Relaxed structures: SnPtO4

In SnPtO4, every Sn atom was replaced by Si, Ge or Pb. Each began in the structure of SnPtO4, and the atoms and the lattice relaxed within its symmetry.

SnPtO4 (I41md), relaxed in LDA (GPAW):
{"group": "I4_1md", "cell": {"a": 6.459, "c": 6.347}, "sites": [["O", "8b", 0, 0.3069, 0.7515], ["O", "8b", 0, 0.3101, 0.2404], ["Pt", "4a", 0, 0, 0.7497], ["Sn", "4a", 0, 0, 0.2447]]}

SnPtO4 (I41md), relaxed in r2SCAN-L (VASP):
{"group": "I4_1md", "cell": {"a": 6.597, "c": 6.455}, "sites": [["O", "8b", 0, 0.308, 0.7491], ["O", "8b", 0, 0.309, 0.2433], ["Pt", "4a", 0, 0, 0.7495], ["Sn", "4a", 0, 0, 0.2439]]}

SiPtO4 (I41md), relaxed in LDA (GPAW):
{"group": "I4_1md", "cell": {"a": 6.123, "c": 5.809}, "sites": [["O", "8b", 0, 0.3054, 0.2686], ["O", "8b", 0, 0.3135, 0.726], ["Pt", "4a", 0, 0, 0.7452], ["Si", "4a", 0, 0, 0.2439]]}

SiPtO4 (I41md), relaxed in r2SCAN+rVV10 (our DFT code):
{"group": "I4_1md", "cell": {"a": 6.183, "c": 5.836}, "sites": [["O", "8b", 0, 0.306, 0.2719], ["O", "8b", 0, 0.3147, 0.7228], ["Pt", "4a", 0, 0, 0.745], ["Si", "4a", 0, 0, 0.2439]]}

SiPtO4 (I41md), relaxed in r2SCAN-L (VASP):
{"group": "I4_1md", "cell": {"a": 6.227, "c": 5.881}, "sites": [["O", "8b", 0, 0.3068, 0.2734], ["O", "8b", 0, 0.3154, 0.7213], ["Pt", "4a", 0, 0, 0.745], ["Si", "4a", 0, 0, 0.2438]]}

GePtO4 (I41md), relaxed in LDA (GPAW):
{"group": "I4_1md", "cell": {"a": 6.254, "c": 6.016}, "sites": [["Ge", "4a", 0, 0, 0.244], ["O", "8b", 0, 0.3063, 0.2559], ["O", "8b", 0, 0.3105, 0.7378], ["Pt", "4a", 0, 0, 0.7468]]}

GePtO4 (I41md), relaxed in r2SCAN+rVV10 (our DFT code):
{"group": "I4_1md", "cell": {"a": 6.315, "c": 6.042}, "sites": [["Ge", "4a", 0, 0, 0.2435], ["O", "8b", 0, 0.3057, 0.2594], ["O", "8b", 0, 0.3116, 0.7346], ["Pt", "4a", 0, 0, 0.7466]]}

GePtO4 (I41md), relaxed in r2SCAN-L (VASP):
{"group": "I4_1md", "cell": {"a": 6.371, "c": 6.103}, "sites": [["Ge", "4a", 0, 0, 0.2432], ["O", "8b", 0, 0.3061, 0.2601], ["O", "8b", 0, 0.3121, 0.734], ["Pt", "4a", 0, 0, 0.7468]]}

PbPtO4 (I41md), relaxed in r2SCAN (our DFT code):
{"group": "I4_1md", "cell": {"a": 6.699, "c": 6.629}, "sites": [["O", "8b", 0, 0.3048, 0.7597], ["O", "8b", 0, 0.3145, 0.2309], ["Pb", "4a", 0, 0, 0.2462], ["Pt", "4a", 0, 0, 0.7508]]}

PbPtO4 (I41md), relaxed in LDA (GPAW):
{"group": "I4_1md", "cell": {"a": 6.585, "c": 6.573}, "sites": [["O", "8b", 0, 0.3044, 0.7615], ["O", "8b", 0, 0.3154, 0.2288], ["Pb", "4a", 0, 0, 0.2468], ["Pt", "4a", 0, 0, 0.7508]]}

PbPtO4 (I41md), relaxed in r2SCAN+rVV10 (our DFT code):
{"group": "I4_1md", "cell": {"a": 6.67, "c": 6.626}, "sites": [["O", "8b", 0, 0.3049, 0.7596], ["O", "8b", 0, 0.3144, 0.231], ["Pb", "4a", 0, 0, 0.2464], ["Pt", "4a", 0, 0, 0.7506]]}

PbPtO4 (I41md), relaxed in r2SCAN-L (VASP):
{"group": "I4_1md", "cell": {"a": 6.74, "c": 6.691}, "sites": [["O", "8b", 0, 0.3052, 0.7594], ["O", "8b", 0, 0.3145, 0.2315], ["Pb", "4a", 0, 0, 0.246], ["Pt", "4a", 0, 0, 0.7505]]}

PbPtO4 (I41md), held on the lattice of SnPtO4, relaxed in r2SCAN (our DFT code):
{"group": "I4_1md", "cell": {"a": 6.564, "c": 6.4}, "sites": [["O", "8b", 0, 0.3029, 0.7585], ["O", "8b", 0, 0.3123, 0.2321], ["Pb", "4a", 0, 0, 0.2473], ["Pt", "4a", 0, 0, 0.7498]]}

PbPtO4 (I41md), held on the lattice of SnPtO4, relaxed in LDA (GPAW):
{"group": "I4_1md", "cell": {"a": 6.459, "c": 6.347}, "sites": [["O", "8b", 0, 0.3026, 0.7602], ["O", "8b", 0, 0.3134, 0.2301], ["Pb", "4a", 0, 0, 0.2479], ["Pt", "4a", 0, 0, 0.7498]]}

PbPtO4 (I41md), held on the lattice of SnPtO4, relaxed in r2SCAN+rVV10 (our DFT code):
{"group": "I4_1md", "cell": {"a": 6.541, "c": 6.395}, "sites": [["O", "8b", 0, 0.303, 0.7585], ["O", "8b", 0, 0.3123, 0.2321], ["Pb", "4a", 0, 0, 0.2474], ["Pt", "4a", 0, 0, 0.7497]]}

PbPtO4 (I41md), held on the lattice of SnPtO4, relaxed in r2SCAN-L (VASP):
{"group": "I4_1md", "cell": {"a": 6.597, "c": 6.455}, "sites": [["O", "8b", 0, 0.3035, 0.7581], ["O", "8b", 0, 0.3124, 0.2327], ["Pb", "4a", 0, 0, 0.247], ["Pt", "4a", 0, 0, 0.7495]]}
